Relaxed surfaces of ZrP2 (P4/nmm)

Miller indices refer to the conventional cell with roughly a = 3.6 Å, c = 7.8 Å. A slab's termination, or an adsorbate's site, needn't be the most stable one. Unless it was free, the lattice is the bulk crystal's, which may come from another functional.

A (001) slab with H added as an adsorbate (HP8Zr4), relaxed in RPBE with the first 8 atoms held:
13
Lattice="3.5827 3.5827 0 -3.5827 3.5827 0 0 0 21.1843" pbc="T T F"
P -0.896 2.687 6.314
P 2.687 2.687 6.314
Zr 0.896 0.896 7.23
Zr 0.896 4.478 7.23
P -0.896 0.896 9.342
P -2.687 2.687 9.342
P 0.896 2.687 9.342
P -0.896 4.478 9.342
Zr -0.896 2.686 11.423
Zr 2.687 2.688 11.423
P -2.686 4.478 12.363
P 0.894 4.478 12.435
H 0.895 0.896 13.788

A (001) slab with O added as an adsorbate (OP8Zr4), relaxed in RPBE with the first 8 atoms held:
13
Lattice="3.5827 3.5827 0 -3.5827 3.5827 0 0 0 21.1843" pbc="T T F"
P -0.896 2.687 6.314
P 2.687 2.687 6.314
Zr 0.896 0.896 7.23
Zr 0.896 4.478 7.23
P -0.896 0.896 9.342
P -2.687 2.687 9.342
P 0.896 2.687 9.342
P -0.896 4.478 9.342
Zr -1.018 2.556 11.478
Zr 2.565 2.818 11.478
O 1.541 4.478 12.03
P -2.656 4.478 12.541
P -0.787 4.478 13.49
